Relaxed point defects in InScO3 (Ibca)

Each is one defect in a periodic cell, named by the atoms that it adds and removes. Nearby atoms may have rearranged, and its site needn't be the most stable one. Unless it was free, the lattice is the bulk crystal's, which may come from another functional.

One O vacancy (In16O47Sc16), relaxed in r2SCAN:
79
Lattice="0 9.9966 0 10.0052 9.9966 0 0 19.9932 -10.0158" pbc="T T T"
Sc 2.505 29.669 -10.002
Sc 7.54 30.29 -10.013
Sc 7.478 35.311 -9.998
Sc 5.084 32.395 -9.747
Sc 9.987 37.499 -9.693
O 1.515 26.199 -8.979
O 8.483 28.788 -8.963
O 3.528 31.21 -8.981
O 6.508 33.736 -9.023
O 1.156 23.474 -8.864
O 6.036 26.481 -8.837
O 3.916 28.446 -8.843
O 8.952 31.551 -8.844
O 1.205 18.932 -8.526
O 8.792 26.052 -8.534
O 6.246 31.015 -8.538
In 5.079 24.821 -7.585
In 2.487 17.517 -7.495
In 4.689 19.986 -7.502
In 2.682 22.652 -7.496
In 0.328 25.002 -7.505
In 7.469 27.434 -7.503
In 9.712 30.003 -7.491
In 7.511 32.478 -7.511
O 1.265 21.136 -6.533
O 8.808 23.914 -6.517
O 3.745 26.093 -6.462
O 6.208 28.894 -6.499
O 1.057 16.563 -6.169
O 6.102 23.397 -6.168
O 8.914 28.424 -6.184
O 3.971 21.523 -6.142
O 6.467 26.133 -6.065
O 1.528 13.842 -6.019
O 3.477 18.816 -6.043
O 8.507 21.172 -6.046
Sc 0.029 12.504 -5.354
Sc 5.001 17.463 -5.35
Sc 2.481 15.36 -4.973
Sc 7.506 19.64 -5.021
Sc 2.507 20.362 -5.03
Sc 7.474 24.652 -5.049
Sc 5.028 22.486 -4.658
Sc 9.99 27.502 -4.682
O 1.519 18.824 -3.982
O 6.538 21.17 -3.971
O 8.462 26.184 -3.987
O 3.481 13.814 -3.916
O 8.929 23.438 -3.86
O 1.088 11.565 -3.842
O 3.922 16.558 -3.822
O 6.084 18.423 -3.847
O 3.803 11.079 -3.496
O 6.211 13.92 -3.505
O 1.188 16.096 -3.501
O 8.793 18.927 -3.518
In 2.5 7.533 -2.512
In 0.33 10.006 -2.517
In 2.514 12.493 -2.485
In 4.679 15.001 -2.487
In 9.645 15.004 -2.527
In 7.497 17.486 -2.507
In 5.329 19.962 -2.522
In 7.536 22.484 -2.525
O 3.794 8.938 -1.475
O 1.194 13.946 -1.519
O 6.202 16.064 -1.479
O 8.816 21.065 -1.482
O 1.075 8.463 -1.161
O 6.1 11.528 -1.201
O 8.914 16.55 -1.167
O 3.461 6.207 -1.043
O 6.525 8.795 -1.031
O 1.531 11.207 -1.03
O 3.9 13.479 -1.033
O 8.492 13.801 -1.038
Sc 0.006 2.5 -0.31
Sc 5 7.488 -0.302
Sc 2.404 4.715 -0.085
